Relaxed structures from a DFT study of Y on N's site in free-standing monolayer h-BN

They can include metastable forms and reference structures, such as a clean host or a free molecule. Learned potentials proposed many of the starting structures, and made any amorphous part.

A slab (B81N80Y, charge +1, net moment 1 μB), relaxed in rev-vdW-DF2:
162
Lattice="22.5838 0 0 -11.2919 19.5581 0 0 0 16" pbc="T T F"
Y -0.943 1.966 6.84
B 11.309 19.473 7.963
N -10.048 18.813 8.329
N 10.056 18.803 8.335
N 11.295 16.628 8.467
B 10.049 17.344 8.483
B 12.543 17.359 8.485
B 11.295 15.182 8.61
N 8.798 16.646 8.638
N -8.795 16.651 8.647
N 1.207 3.627 8.745
N 0.001 5.84 8.726
N 2.495 5.797 8.748
B 1.262 6.554 8.744
N 10.041 14.467 8.68
N 12.547 14.469 8.686
B 8.791 15.192 8.698
B 13.796 15.199 8.708
B -7.551 17.387 8.733
B 7.556 17.378 8.728
B 8.858 19.53 8.66
B -8.851 19.552 8.67
N 20.27 1.449 8.82
N -1.212 3.636 8.792
B 2.487 4.35 8.772
B -2.487 4.364 8.82
B 0.007 4.42 8.754
N -2.495 5.803 8.794
N 4.998 5.784 8.845
B -3.758 6.529 8.844
B 3.757 6.522 8.803
B -1.255 6.557 8.771
N -1.255 7.992 8.798
N 1.257 7.991 8.777
N 3.759 7.969 8.817
B -2.512 8.713 8.84
B 0.003 8.718 8.803
B 2.515 8.711 8.811
B 5.018 8.692 8.849
N 0.001 10.16 8.84
N 2.512 10.155 8.841
B 11.292 10.849 8.843
B 8.783 10.852 8.848
N 6.277 12.311 8.846
N 8.784 12.301 8.808
N 11.293 12.297 8.787
N 13.801 12.303 8.823
B 7.533 13.029 8.812
B 10.039 13.019 8.76
B 12.547 13.021 8.768
B 15.053 13.033 8.829
N -7.534 14.484 8.79
N 7.536 14.48 8.776
B -6.284 15.216 8.821
B 6.287 15.211 8.809
N -6.295 16.669 8.807
N 6.299 16.667 8.799
N -7.583 18.843 8.771
N 7.589 18.84 8.766
B 4.968 0 8.875
B 7.498 0.003 8.922
B 10.028 0.004 8.932
B 12.558 0.004 8.929
B 15.087 0.003 8.912
N 2.333 1.439 8.904
N 4.932 1.449 8.909
N 7.486 1.451 8.929
N 10.025 1.451 8.936
N 12.561 1.452 8.935
N 15.101 1.452 8.922
N 17.657 1.452 8.884
B 3.653 2.158 8.904
B 6.216 2.166 8.92
B 8.758 2.168 8.932
B 11.292 2.169 8.936
B 13.825 2.17 8.93
B 16.364 2.17 8.911
B 18.921 2.17 8.882
N 3.711 3.609 8.863
N 6.237 3.613 8.909
N 8.764 3.615 8.924
N 11.292 3.616 8.929
N 13.819 3.616 8.926
N 16.346 3.615 8.91
N 18.869 3.615 8.875
B 4.987 4.335 8.875
B 7.506 4.335 8.911
B 10.029 4.336 8.924
B 12.552 4.337 8.927
B 15.073 4.339 8.919
B 17.591 4.343 8.893
N 7.513 5.783 8.896
N 10.032 5.783 8.915
N 12.551 5.784 8.921
N 15.07 5.785 8.913
N 17.584 5.788 8.878
B 6.261 6.51 8.871
B 8.775 6.507 8.903
B 11.29 6.507 8.915
B 13.806 6.509 8.917
B 16.319 6.515 8.899
N -3.759 7.973 8.854
N 6.266 7.958 8.865
N 8.778 7.955 8.892
N 11.292 7.954 8.904
N 13.806 7.956 8.909
N 16.318 7.961 8.897
B -5.018 8.697 8.883
B 7.524 8.682 8.876
B 10.035 8.678 8.889
B 12.547 8.679 8.898
B 15.058 8.685 8.901
N -5.018 10.143 8.887
N 5.019 10.141 8.857
N 7.526 10.131 8.864
N 10.037 10.126 8.862
N 12.548 10.127 8.872
N 15.058 10.133 8.888
N -2.51 10.156 8.864
B -6.275 10.865 8.884
B -3.767 10.878 8.882
B -1.255 10.885 8.865
B 1.259 10.884 8.854
B 3.769 10.875 8.857
B 6.275 10.861 8.858
B 13.801 10.854 8.864
N -6.276 12.314 8.869
N -3.767 12.325 8.89
N -1.255 12.33 8.889
N 1.258 12.33 8.881
N 3.77 12.324 8.87
B -5.024 13.046 8.877
B 5.026 13.043 8.858
B -2.512 13.053 8.896
B 0.002 13.055 8.894
B 2.516 13.052 8.883
N -5.028 14.496 8.867
N -2.514 14.502 8.902
N 0.002 14.503 8.907
N 2.519 14.501 8.892
N 5.031 14.495 8.852
B -3.773 15.223 8.888
B -1.257 15.226 8.91
B 1.261 15.225 8.906
B 3.776 15.221 8.877
N -3.78 16.673 8.891
N -1.258 16.675 8.916
N 1.264 16.675 8.912
N 3.785 16.673 8.883
B -5.04 17.393 8.867
B -2.52 17.395 8.913
B 0.002 17.395 8.92
B 2.524 17.395 8.906
B 5.044 17.39 8.858
N -5.058 18.843 8.896
N -2.528 18.844 8.924
N 0.003 18.844 8.927
N 2.533 18.845 8.916
N 5.064 18.845 8.884
B 6.327 19.556 8.862
B 1.042 2.189 8.963
B -0.975 2.209 9.16

A slab (B81N80Y, net moment 2 μB), relaxed in rev-vdW-DF2:
162
Lattice="22.5838 0 0 -11.2919 19.5581 0 0 0 16" pbc="T T F"
Y -1.004 1.876 6.788
B 11.284 19.49 8.087
N -10.059 18.819 8.459
N 10.053 18.801 8.515
N 11.291 16.63 8.572
B 10.046 17.356 8.627
B 12.536 17.373 8.589
N 10.039 14.467 8.75
N 12.546 14.469 8.726
B 11.293 15.189 8.679
N -8.798 16.654 8.727
B 2.426 0.005 8.791
N 11.293 12.296 8.81
N 13.802 12.301 8.823
B 10.039 13.021 8.806
B 12.547 13.023 8.786
B 15.053 13.035 8.831
N -7.534 14.484 8.813
B 8.79 15.196 8.799
B 13.794 15.205 8.754
N 8.795 16.644 8.781
B -7.558 17.395 8.818
B 8.861 19.539 8.829
N -1.204 3.636 8.909
B -2.469 4.35 8.926
B 0.01 4.417 8.908
N -2.49 5.801 8.878
N 0.003 5.846 8.862
N 2.495 5.803 8.934
B -3.748 6.521 8.902
B -1.251 6.552 8.858
B 1.26 6.552 8.888
N -3.756 7.971 8.882
N -1.254 7.995 8.854
N 1.258 7.996 8.88
N 3.759 7.973 8.936
N 13.809 7.954 8.941
N 16.321 7.959 8.919
B -5.013 8.693 8.893
B -2.509 8.711 8.867
B 0.003 8.718 8.868
B 2.513 8.711 8.908
B 5.016 8.692 8.947
B 10.036 8.676 8.942
B 12.55 8.677 8.926
B 15.063 8.682 8.914
N -5.016 10.143 8.88
N 5.018 10.142 8.932
N 7.526 10.13 8.925
N 10.037 10.124 8.898
N 12.549 10.125 8.881
N 15.06 10.131 8.882
N -2.51 10.158 8.873
N 0.001 10.164 8.881
N 2.512 10.158 8.91
B 11.293 10.848 8.863
B -6.273 10.864 8.873
B -3.766 10.878 8.879
B -1.255 10.885 8.884
B 1.258 10.885 8.903
B 3.768 10.876 8.925
B 6.275 10.862 8.923
B 8.783 10.851 8.894
B 13.803 10.853 8.862
N -6.275 12.314 8.859
N -3.767 12.326 8.887
N -1.256 12.333 8.905
N 1.257 12.333 8.923
N 3.769 12.325 8.932
N 6.276 12.311 8.912
N 8.784 12.3 8.859
B -5.024 13.048 8.877
B 5.026 13.044 8.929
B 7.532 13.03 8.879
B -2.513 13.055 8.907
B 0.001 13.057 8.928
B 2.515 13.053 8.94
N -5.028 14.497 8.886
N -2.515 14.503 8.932
N 5.029 14.494 8.941
N 7.534 14.479 8.868
B -6.286 15.22 8.856
B -3.775 15.225 8.925
B 6.287 15.214 8.915
N -6.297 16.67 8.873
N 6.297 16.665 8.937
B -5.045 17.395 8.946
B 7.558 17.383 8.883
N -7.588 18.845 8.88
N 7.587 18.837 8.943
B 4.958 0.002 8.99
B 7.493 0.003 9.04
B 17.625 -0.002 9.024
N 2.323 1.442 9.039
N 4.927 1.449 9.049
N 17.662 1.449 9.045
N 20.275 1.443 8.997
B 18.946 2.161 9.029
N 1.211 3.644 8.974
N 13.823 3.614 9.05
N 16.352 3.613 9.035
N 18.877 3.611 9.002
B 2.475 4.349 8.983
B 4.978 4.331 9.047
B 12.556 4.334 9.041
B 15.083 4.334 9.027
B 17.606 4.334 8.999
N 4.997 5.785 9.008
N 7.513 5.782 9.028
N 10.033 5.782 9.022
N 12.554 5.782 9.009
N 15.074 5.782 8.99
N 17.589 5.785 8.951
B 3.752 6.521 8.96
B 6.257 6.507 9.003
B 8.774 6.504 9.008
B 11.293 6.504 8.997
B 13.812 6.505 8.981
B 16.328 6.509 8.954
N 6.266 7.958 8.97
N 8.778 7.953 8.97
N 11.293 7.952 8.955
B 7.523 8.68 8.956
N 0.001 14.505 8.957
N 2.517 14.502 8.965
B -1.258 15.227 8.962
B 1.26 15.227 8.979
B 3.776 15.223 8.971
N -3.781 16.674 8.96
N -1.26 16.675 8.997
N 1.262 16.675 9.012
N 3.783 16.672 9.003
B -2.523 17.396 9
B 0.001 17.396 9.022
B 2.524 17.395 9.026
B 5.045 17.392 8.997
N -5.061 18.843 9.002
N -2.53 18.843 9.036
N 5.063 18.842 9.039
B 10.026 0.003 9.055
B 12.559 0.003 9.061
B 15.091 0.002 9.058
N 7.483 1.45 9.066
N 10.025 1.45 9.07
N 12.562 1.45 9.071
N 15.104 1.45 9.067
B 1 2.19 9.103
B 3.633 2.157 9.059
B 6.207 2.164 9.066
B 8.754 2.166 9.07
B 11.293 2.167 9.069
B 13.831 2.167 9.065
B 16.377 2.165 9.053
N 3.709 3.61 9.054
N 6.235 3.612 9.068
N 8.764 3.614 9.065
N 11.293 3.615 9.058
B 7.502 4.333 9.056
B 10.029 4.333 9.05
N 0.001 18.843 9.05
N 2.532 18.843 9.054
B -0.934 2.189 9.212

A slab (B81N80Y, charge -1, net moment 1 μB), relaxed in rev-vdW-DF2:
162
Lattice="22.5838 0 0 -11.2919 19.5581 0 0 0 16" pbc="T T F"
Y -0.789 2.128 6.787
B 11.294 19.534 7.965
N 11.298 16.633 8.435
N -10.054 18.825 8.36
N 10.071 18.813 8.418
B 11.296 15.199 8.54
B 10.057 17.379 8.503
B 12.538 17.388 8.48
N -0.002 5.852 8.634
B 1.252 6.546 8.634
N 1.255 7.997 8.636
N 10.041 14.47 8.597
N 12.549 14.47 8.611
B 8.794 15.208 8.64
N -8.795 16.655 8.643
N 8.801 16.651 8.636
B 2.418 0.011 8.733
B 20.171 0.002 8.718
N 1.188 3.622 8.734
B 0 4.413 8.689
N 2.486 5.791 8.672
B 3.739 6.509 8.729
B -1.252 6.55 8.694
N -1.256 8 8.689
N 3.754 7.967 8.705
B -2.508 8.711 8.749
B 0 8.717 8.664
B 2.509 8.707 8.672
B 5.009 8.686 8.741
N 5.016 10.14 8.735
N 0.001 10.167 8.694
N 2.511 10.159 8.694
B -1.255 10.886 8.74
B 1.257 10.885 8.707
B 3.766 10.876 8.725
B 6.272 10.861 8.741
B 8.781 10.852 8.74
N 1.258 12.335 8.747
N 3.769 12.326 8.747
N 6.276 12.312 8.736
N 8.784 12.3 8.697
N 11.294 12.296 8.684
N 13.803 12.302 8.746
B 7.533 13.035 8.709
B 10.04 13.026 8.657
B 12.548 13.027 8.679
N -7.533 14.485 8.748
N 7.536 14.483 8.7
B 13.794 15.212 8.665
B 7.567 17.395 8.736
N -1.199 3.639 8.842
B 2.451 4.326 8.755
N -2.488 5.803 8.78
N 4.988 5.779 8.823
B -3.742 6.518 8.837
B 6.247 6.5 8.839
N -3.755 7.973 8.807
N 6.261 7.954 8.787
N 8.775 7.951 8.843
B -5.01 8.691 8.84
B 7.518 8.677 8.794
B 10.033 8.675 8.832
N -5.015 10.144 8.824
N 7.524 10.128 8.755
N 10.036 10.124 8.77
N 12.549 10.125 8.802
N 15.06 10.132 8.835
N -2.51 10.161 8.76
B -6.271 10.865 8.823
B -3.765 10.878 8.799
B 11.293 10.85 8.752
B 13.804 10.855 8.795
N -6.274 12.315 8.807
N -3.766 12.328 8.814
N -1.255 12.335 8.778
B -5.024 13.049 8.82
B 5.026 13.047 8.752
B 15.053 13.038 8.767
B -2.512 13.056 8.815
B 0.002 13.058 8.784
B 2.516 13.055 8.765
N -5.027 14.497 8.837
N 0.002 14.506 8.835
N 2.518 14.504 8.807
N 5.03 14.497 8.774
B -6.287 15.222 8.805
B 1.262 15.228 8.848
B 3.779 15.226 8.814
B 6.291 15.221 8.751
N -6.295 16.669 8.83
N 6.3 16.669 8.783
B -7.56 17.398 8.762
N -7.588 18.842 8.833
N 7.594 18.843 8.809
B 17.637 0.003 8.914
N 20.286 1.445 8.929
N 3.694 3.605 8.918
B -2.457 4.344 8.857
B 4.958 4.322 8.911
N 7.506 5.779 8.91
N 17.593 5.786 8.927
B 8.767 6.501 8.904
B 11.291 6.502 8.941
B 16.335 6.506 8.931
N 11.292 7.951 8.881
N 13.809 7.954 8.903
N 16.322 7.959 8.885
B 12.55 8.676 8.864
B 15.065 8.681 8.876
N -2.513 14.504 8.856
B -3.774 15.226 8.872
B -1.257 15.228 8.874
N -3.779 16.673 8.92
N -1.258 16.675 8.93
N 1.264 16.676 8.906
N 3.785 16.674 8.864
B -5.046 17.396 8.912
B 0.003 17.396 8.946
B 2.528 17.397 8.915
B 5.051 17.397 8.858
N 5.067 18.843 8.926
B 4.951 0.001 8.953
B 7.489 0.002 9.011
B 10.026 0.002 9.019
B 12.562 0.003 9.005
B 15.099 0.003 8.974
N 2.313 1.433 9.002
N 4.919 1.446 9.002
N 7.479 1.449 9.032
N 10.023 1.45 9.043
N 17.67 1.45 8.975
N 12.564 1.45 9.037
N 15.109 1.45 9.015
B 3.604 2.145 8.987
B 6.193 2.16 9.012
B 8.748 2.164 9.034
B 11.293 2.166 9.041
B 13.837 2.166 9.032
B 16.391 2.163 9.007
B 18.976 2.156 8.973
N 6.225 3.61 8.983
N 8.759 3.613 9.014
N 11.292 3.614 9.031
N 13.825 3.614 9.032
N 16.356 3.613 9.019
N 18.884 3.613 8.99
B 7.49 4.328 8.971
B 10.024 4.331 9.003
B 12.558 4.332 9.017
B 15.091 4.331 9.012
B 17.621 4.329 8.985
N 10.029 5.781 8.956
N 12.553 5.782 8.98
N 15.076 5.783 8.977
B 13.815 6.503 8.955
B -2.523 17.396 8.955
N -5.061 18.841 8.975
N -2.529 18.842 9.005
N 0.003 18.843 8.998
N 2.534 18.844 8.971
B 0.919 2.167 9.069
B -0.88 2.187 9.213

A slab (B81N80Y, charge -2), relaxed in rev-vdW-DF2:
162
Lattice="22.5838 0 0 -11.2919 19.5581 0 0 0 16" pbc="T T F"
N 6.273 7.968 6.548
B 2.506 8.689 6.548
B 5.015 8.69 6.533
B 7.526 8.691 6.537
N 0 10.141 6.524
N 2.508 10.142 6.5
N 5.018 10.142 6.498
N 7.528 10.141 6.518
B -1.254 10.864 6.526
B 1.253 10.864 6.498
B 3.762 10.865 6.487
B 6.272 10.866 6.502
B 8.783 10.868 6.536
N -3.765 12.316 6.542
N -1.256 12.315 6.504
N 1.253 12.315 6.477
N 3.763 12.315 6.473
N 6.273 12.315 6.498
N 8.783 12.315 6.547
B -2.511 13.041 6.522
B -0.002 13.04 6.487
B 2.508 13.04 6.473
B 5.018 13.041 6.488
B 7.528 13.043 6.533
N -2.513 14.49 6.526
N -0.003 14.489 6.488
N 2.508 14.489 6.478
N 5.018 14.488 6.501
B -1.258 15.214 6.512
B 1.253 15.213 6.488
B 3.764 15.214 6.499
B 6.275 15.216 6.548
N -1.258 16.662 6.526
N 1.253 16.661 6.505
N 3.764 16.661 6.526
B -0.003 17.386 6.523
B 2.511 17.385 6.527
N -0.002 18.834 6.544
B 7.515 0 6.631
B 10.032 -0.001 6.568
B 12.548 -0.002 6.557
N 7.521 1.449 6.641
N 10.035 1.448 6.581
N 12.549 1.447 6.577
N 15.063 1.446 6.627
B 8.775 2.17 6.609
B 11.292 2.17 6.581
B 13.81 2.169 6.606
N 8.781 3.62 6.605
N 11.294 3.62 6.586
N 13.807 3.619 6.616
B 7.52 4.342 6.629
B 10.036 4.342 6.589
B 12.552 4.342 6.598
B 15.069 4.339 6.648
N 7.528 5.794 6.599
N 10.039 5.793 6.579
N 12.551 5.792 6.592
N 15.063 5.791 6.636
B 3.758 6.515 6.636
B 6.267 6.515 6.598
B 8.78 6.516 6.575
B 11.295 6.516 6.578
B 13.809 6.515 6.607
B 16.323 6.511 6.648
N -3.758 7.963 6.625
N -1.251 7.965 6.618
N 1.255 7.968 6.592
N 3.764 7.969 6.56
N 8.784 7.967 6.551
N 11.295 7.967 6.569
N 13.806 7.966 6.592
N 16.316 7.964 6.615
B -5.01 8.687 6.605
B -2.503 8.686 6.597
B 0.001 8.688 6.576
B 10.038 8.692 6.556
B 12.551 8.692 6.578
B 15.063 8.69 6.596
N -5.016 10.14 6.575
N -2.508 10.14 6.552
N 10.039 10.141 6.551
N 12.549 10.141 6.577
N 15.059 10.14 6.584
B -6.27 10.867 6.579
B -3.762 10.865 6.556
B 11.294 10.869 6.574
B 13.804 10.869 6.587
N -6.274 12.317 6.58
N 11.293 12.315 6.597
N 13.802 12.316 6.603
B -7.529 13.047 6.607
B -5.02 13.044 6.567
B 10.038 13.046 6.596
B 12.547 13.048 6.627
N -7.531 14.494 6.639
N -5.023 14.492 6.58
N 7.527 14.487 6.56
B -6.28 15.223 6.63
B -3.769 15.217 6.562
B 8.783 15.219 6.636
N -3.77 16.664 6.583
N 6.273 16.661 6.594
B -5.03 17.391 6.644
B -2.516 17.387 6.563
B 5.023 17.386 6.578
N -2.515 18.835 6.581
N 2.511 18.833 6.554
N 5.023 18.832 6.62
B 3.772 19.556 6.599
B 6.256 2.17 6.701
B 16.329 2.166 6.693
N 6.271 3.622 6.687
N 16.32 3.617 6.698
B 5.007 4.341 6.739
N 2.511 5.8 6.706
N 5.018 5.796 6.652
N 17.574 5.789 6.697
B -3.749 6.507 6.691
B -1.245 6.509 6.718
B 1.254 6.513 6.694
N 10.036 14.487 6.651
N 12.546 14.49 6.685
B -8.789 15.229 6.698
B 11.29 15.225 6.737
N -6.282 16.668 6.672
N 8.779 16.657 6.706
B 7.533 17.389 6.695
N -5.029 18.837 6.673
B 6.287 19.555 6.72
B 4.996 0.005 6.768
N 17.577 1.444 6.753
N 5.007 1.451 6.775
B 17.586 4.334 6.755
N -2.499 5.787 6.751
N 0.005 5.792 6.779
N -8.791 16.669 6.773
B -7.543 17.402 6.767
N -7.546 18.845 6.846
N 7.533 18.831 6.78
B 3.735 2.169 6.915
B 18.851 2.158 6.879
N 3.768 3.629 6.871
N 18.83 3.616 6.86
B -2.481 4.327 6.878
B 2.5 4.347 6.878
N 11.288 16.654 6.869
B -10.048 17.412 6.913
B 10.033 17.393 6.877
B 0.015 4.339 6.992
B 8.797 19.549 6.993
B 2.478 0.018 7.057
N 20.086 1.441 7.067
N 2.504 1.464 7.145
N -1.242 3.615 7.066
N 1.274 3.65 7.108
N -10.053 18.831 7.144
N 10.023 18.803 7.108
B -1.254 2.173 7.462
B 11.256 19.461 7.65
B 1.322 2.254 7.654
Y -0.048 1.474 9.527
